Relaxed structures: Ag3Sn with Pt on 4 of 18 Ag sites

The cell and atoms relaxed within their starting symmetry. The learned potential PET-MAD chose the sites of any additives.

The crystal (Ag14Pt4Sn6), relaxed in r2SCAN:
{"group": "P-1", "cell": {"a": 7.03, "b": 8.004, "c": 9.145, "alpha": 108.01, "beta": 90.6, "gamma": 114.66}, "sites": [["Ag", "2i", 0.1278, 0.6854, 0.6791], ["Ag", "2i", 0.1553, 0.3455, 0.0833], ["Ag", "2i", 0.1952, 0.3371, 0.5295], ["Ag", "2i", 0.2033, 0.985, 0.5188], ["Ag", "2i", 0.3808, 0.3326, 0.8205], ["Ag", "2i", 0.4542, 0.3345, 0.2842], ["Ag", "2i", 0.4695, 0.9869, 0.2781], ["Pt", "2i", 0.0371, 0.6599, 0.2146], ["Pt", "2i", 0.2953, 0.0361, 0.9786], ["Sn", "2i", 0.0356, 0.0015, 0.2091], ["Sn", "2i", 0.286, 0.6872, 0.9737], ["Sn", "2i", 0.3411, 0.6647, 0.4094]]}
